Relaxed structures from a DFT study of atomic Br adsorbed on bare Ir(111)

They can include metastable forms and reference structures, such as a clean host or a free molecule. Learned potentials proposed many of the starting structures, and made any amorphous part.

A slab (BrIr64), relaxed in r2SCAN+rVV10 with the first 32 atoms held:
65
Lattice="10.8437 0 0 -5.4218 9.3909 0 0 0 24" pbc="T T F"
Ir 0 1.565 5
Ir 2.711 1.565 5
Ir 5.422 1.565 5
Ir 8.133 1.565 5
Ir -1.355 3.913 5
Ir 1.355 3.913 5
Ir 4.066 3.913 5
Ir 6.777 3.913 5
Ir -2.711 6.261 5
Ir 0 6.261 5
Ir 2.711 6.261 5
Ir 5.422 6.261 5
Ir -4.066 8.608 5
Ir -1.355 8.608 5
Ir 1.355 8.608 5
Ir 4.066 8.608 5
Ir 1.355 0.783 7.213
Ir 4.066 0.783 7.213
Ir 6.777 0.783 7.213
Ir 9.488 0.783 7.213
Ir 0 3.13 7.213
Ir 2.711 3.13 7.213
Ir 5.422 3.13 7.213
Ir 8.133 3.13 7.213
Ir -1.355 5.478 7.213
Ir 1.355 5.478 7.213
Ir 4.066 5.478 7.213
Ir 6.777 5.478 7.213
Ir -2.711 7.826 7.213
Ir 0 7.826 7.213
Ir 2.711 7.826 7.213
Ir 5.422 7.826 7.213
Ir -1.35 2.345 9.384
Ir 1.361 2.345 9.387
Ir 4.074 2.348 9.388
Ir 6.782 2.345 9.389
Ir -2.705 4.695 9.389
Ir 0.006 4.715 9.417
Ir 2.717 4.695 9.391
Ir 5.428 4.693 9.388
Ir -4.062 7.039 9.387
Ir -1.349 7.042 9.396
Ir 1.358 7.042 9.397
Ir 4.071 7.04 9.391
Ir -5.416 9.389 9.386
Ir -2.686 9.377 9.417
Ir 0.004 9.386 9.397
Ir 2.696 9.376 9.418
Ir 0 1.567 11.56
Ir 2.707 1.577 11.561
Ir 5.425 1.602 11.559
Ir 8.145 1.575 11.561
Ir -1.357 3.901 11.561
Ir 1.365 3.897 11.562
Ir 4.07 3.911 11.564
Ir 6.784 3.91 11.564
Ir -2.741 6.242 11.559
Ir 0.006 6.207 11.59
Ir 2.749 6.24 11.558
Ir 5.426 6.261 11.564
Ir -4.078 8.609 11.561
Ir -1.401 8.636 11.594
Ir 1.405 8.632 11.59
Ir 4.086 8.611 11.563
Br 0.005 7.819 13.615

A slab (BrIr64), relaxed in rev-vdW-DF2 with the first 32 atoms held:
65
Lattice="10.9141 0 0 -5.4571 9.4519 0 0 0 24.156" pbc="T T F"
Ir 0 1.575 5.033
Ir 2.729 1.575 5.033
Ir 5.457 1.575 5.033
Ir 8.186 1.575 5.033
Ir -1.364 3.938 5.033
Ir 1.364 3.938 5.033
Ir 4.092 3.938 5.033
Ir 6.821 3.938 5.033
Ir -2.729 6.302 5.033
Ir 0 6.302 5.033
Ir 2.729 6.302 5.033
Ir 5.457 6.302 5.033
Ir -4.092 8.664 5.033
Ir -1.364 8.664 5.033
Ir 1.364 8.664 5.033
Ir 4.092 8.664 5.033
Ir 1.364 0.788 7.26
Ir 4.092 0.788 7.26
Ir 6.821 0.788 7.26
Ir 9.55 0.788 7.26
Ir 0 3.15 7.26
Ir 2.729 3.15 7.26
Ir 5.457 3.15 7.26
Ir 8.186 3.15 7.26
Ir -1.364 5.514 7.26
Ir 1.364 5.514 7.26
Ir 4.092 5.514 7.26
Ir 6.821 5.514 7.26
Ir -2.729 7.877 7.26
Ir 0 7.877 7.26
Ir 2.729 7.877 7.26
Ir 5.457 7.877 7.26
Ir -1.359 2.36 9.445
Ir 1.369 2.359 9.447
Ir 4.099 2.362 9.448
Ir -4.089 7.085 9.448
Ir -5.451 9.45 9.447
Ir 6.825 2.359 9.45
Ir -2.724 4.725 9.45
Ir 0.006 4.745 9.477
Ir 2.734 4.724 9.451
Ir 5.463 4.723 9.45
Ir -1.357 7.088 9.459
Ir 1.366 7.088 9.46
Ir 4.097 7.085 9.451
Ir -2.704 9.438 9.477
Ir 0.005 9.447 9.459
Ir 2.715 9.438 9.477
Ir -0.001 1.576 11.637
Ir 2.723 1.587 11.638
Ir 5.46 1.611 11.635
Ir 8.196 1.585 11.638
Ir -1.366 3.924 11.637
Ir 1.373 3.92 11.639
Ir 4.096 3.935 11.64
Ir 6.827 3.935 11.64
Ir -2.758 6.282 11.635
Ir 2.766 6.28 11.635
Ir 5.462 6.3 11.64
Ir -4.106 8.664 11.638
Ir 4.113 8.665 11.639
Ir 0.005 6.245 11.663
Ir -1.411 8.691 11.666
Ir 1.415 8.688 11.663
Br 0.007 7.873 13.704

A slab (BrIr64), relaxed in vdW-DF2 with the first 32 atoms held:
65
Lattice="11.2731 0 0 -5.6365 9.7628 0 0 0 24.9504" pbc="T T F"
Ir 0 1.627 5.198
Ir 2.818 1.627 5.198
Ir 5.637 1.627 5.198
Ir 8.455 1.627 5.198
Ir -1.409 4.068 5.198
Ir 1.409 4.068 5.198
Ir 4.227 4.068 5.198
Ir 7.045 4.068 5.198
Ir -2.818 6.509 5.198
Ir 0 6.509 5.198
Ir 2.818 6.509 5.198
Ir 5.637 6.509 5.198
Ir -4.227 8.949 5.198
Ir -1.409 8.949 5.198
Ir 1.409 8.949 5.198
Ir 4.227 8.949 5.198
Ir 1.409 0.814 7.499
Ir 4.227 0.814 7.499
Ir 7.045 0.814 7.499
Ir 9.864 0.814 7.499
Ir 0 3.254 7.499
Ir 2.818 3.254 7.499
Ir 5.637 3.254 7.499
Ir 8.455 3.254 7.499
Ir -1.409 5.695 7.499
Ir 1.409 5.695 7.499
Ir 4.227 5.695 7.499
Ir 7.045 5.695 7.499
Ir -2.818 8.136 7.499
Ir 0 8.136 7.499
Ir 2.818 8.136 7.499
Ir 5.637 8.136 7.499
Ir -1.408 2.44 9.748
Ir 0 0.001 9.75
Ir 1.409 2.44 9.75
Ir 4.229 2.443 9.752
Ir 7.045 2.439 9.754
Ir -2.818 4.883 9.754
Ir 0.001 4.913 9.793
Ir 2.819 4.882 9.756
Ir 5.638 4.881 9.756
Ir -1.407 7.324 9.766
Ir 1.406 7.324 9.767
Ir 4.226 7.32 9.756
Ir 7.044 7.32 9.752
Ir -2.792 9.748 9.792
Ir 2.792 9.746 9.793
Ir 0 9.76 9.766
Ir -0.006 1.63 12.015
Ir 2.807 1.646 12.018
Ir 8.462 1.643 12.018
Ir 5.635 1.672 12.013
Ir 1.416 4.049 12.019
Ir -1.418 4.054 12.017
Ir 4.225 4.066 12.021
Ir 7.049 4.066 12.02
Ir 0.001 6.44 12.047
Ir -2.858 6.488 12.013
Ir 2.858 6.486 12.012
Ir 5.637 6.511 12.021
Ir -4.249 8.95 12.018
Ir -1.475 8.987 12.047
Ir 1.468 8.983 12.047
Ir 4.248 8.952 12.019
Br 0.01 8.13 14.217

A slab (BrIr64), relaxed in RPBE with the first 32 atoms held:
65
Lattice="10.9911 0 0 -5.4956 9.5186 0 0 0 24.3264" pbc="T T F"
Ir 0 1.586 5.068
Ir 2.748 1.586 5.068
Ir 5.496 1.586 5.068
Ir 8.244 1.586 5.068
Ir -1.373 3.966 5.068
Ir 1.373 3.966 5.068
Ir 4.121 3.966 5.068
Ir 6.869 3.966 5.068
Ir -2.748 6.346 5.068
Ir 0 6.346 5.068
Ir 2.748 6.346 5.068
Ir 5.496 6.346 5.068
Ir -4.121 8.725 5.068
Ir -1.373 8.725 5.068
Ir 1.373 8.725 5.068
Ir 4.121 8.725 5.068
Ir 1.373 0.794 7.311
Ir 4.121 0.794 7.311
Ir 6.869 0.794 7.311
Ir 9.617 0.794 7.311
Ir 0 3.173 7.311
Ir 2.748 3.173 7.311
Ir 5.496 3.173 7.311
Ir 8.244 3.173 7.311
Ir -1.373 5.553 7.311
Ir 1.373 5.553 7.311
Ir 4.121 5.553 7.311
Ir 6.869 5.553 7.311
Ir -2.748 7.932 7.311
Ir 0 7.932 7.311
Ir 2.748 7.932 7.311
Ir 5.496 7.932 7.311
Ir -1.369 2.377 9.508
Ir 1.379 2.376 9.511
Ir 4.127 2.379 9.512
Ir 6.873 2.376 9.513
Ir -2.743 4.758 9.513
Ir 0.006 4.781 9.544
Ir 2.753 4.758 9.515
Ir 5.501 4.757 9.513
Ir -4.118 7.135 9.512
Ir -1.367 7.138 9.523
Ir 1.375 7.138 9.523
Ir 4.125 7.135 9.515
Ir -5.49 9.516 9.511
Ir -2.721 9.504 9.544
Ir 0.004 9.514 9.523
Ir 2.732 9.503 9.544
Ir -0.001 1.587 11.714
Ir 2.742 1.599 11.716
Ir 5.498 1.624 11.712
Ir 8.254 1.596 11.715
Ir 1.383 3.948 11.717
Ir -1.376 3.952 11.714
Ir 4.124 3.963 11.718
Ir 6.875 3.962 11.718
Ir -2.779 6.325 11.712
Ir 0.005 6.289 11.745
Ir 2.787 6.324 11.711
Ir 5.5 6.345 11.718
Ir -4.135 8.725 11.716
Ir 1.425 8.749 11.745
Ir 4.142 8.727 11.717
Ir -1.421 8.752 11.748
Br 0.006 7.929 13.816
